Relaxed structures from a DFT study of these cases:
- the open step along [1-100] on the (0001) surface of Ti (P63/mmc); unreconstructed, one layer high, from the vicinal (11-24) surface with terraces 2.9 Å wide
- the (11-24) surface of Ti (P63/mmc); unreconstructed, vicinal to (0001)

They can include metastable forms, forms that only their symmetry keeps from distorting, and reference structures, such as a clean host or a free molecule. Many lattices were held, and may come from another functional.

A slab (32 Ti atoms), relaxed in PBEsol:
32
Lattice="5.0224 0 0 0 7.3963 0 0 0 25.5" pbc="T T F"
Ti 4.594 0.699 6.072
Ti 2.94 4.397 6.072
Ti 2.118 1.85 7.067
Ti 0.393 5.548 7.067
Ti 4.557 2.964 7.73
Ti 2.977 6.662 7.73
Ti 0.36 0.428 8.641
Ti 2.151 4.126 8.641
Ti 2.924 1.584 9.67
Ti 4.61 5.282 9.67
Ti 0.44 2.697 10.47
Ti 2.071 6.395 10.47
Ti 4.654 0.148 11.39
Ti 2.88 3.846 11.39
Ti 2.071 1.291 12.358
Ti 0.44 4.99 12.358
Ti 4.583 2.407 13.142
Ti 2.951 6.105 13.142
Ti 2.143 3.55 14.11
Ti 0.368 7.249 14.11
Ti 2.951 1.001 15.03
Ti 4.582 4.699 15.03
Ti 0.413 2.114 15.83
Ti 2.098 5.812 15.83
Ti 2.872 3.27 16.859
Ti 4.662 6.968 16.859
Ti 2.045 0.734 17.77
Ti 0.466 4.432 17.77
Ti 4.63 1.848 18.433
Ti 2.904 5.547 18.433
Ti 2.083 2.999 19.428
Ti 0.429 6.698 19.428

A slab (22 Ti atoms), relaxed in PBEsol:
22
Lattice="5.0224 0 0 0 7.3963 0 0 0 21" pbc="T T F"
Ti 3.32 3.565 6.077
Ti 1.702 7.263 6.077
Ti 4.167 1.011 7.034
Ti 0.855 4.709 7.034
Ti 1.727 2.127 7.755
Ti 3.296 5.825 7.755
Ti 4.162 3.285 8.639
Ti 0.86 6.983 8.639
Ti 3.376 0.717 9.635
Ti 1.647 4.415 9.635
Ti 0.83 1.849 10.5
Ti 4.193 5.547 10.5
Ti 3.376 2.981 11.365
Ti 1.647 6.679 11.365
Ti 4.162 0.413 12.361
Ti 0.86 4.111 12.361
Ti 1.727 1.571 13.245
Ti 3.296 5.269 13.245
Ti 4.167 2.687 13.966
Ti 0.855 6.385 13.966
Ti 3.32 0.133 14.923
Ti 1.702 3.832 14.923
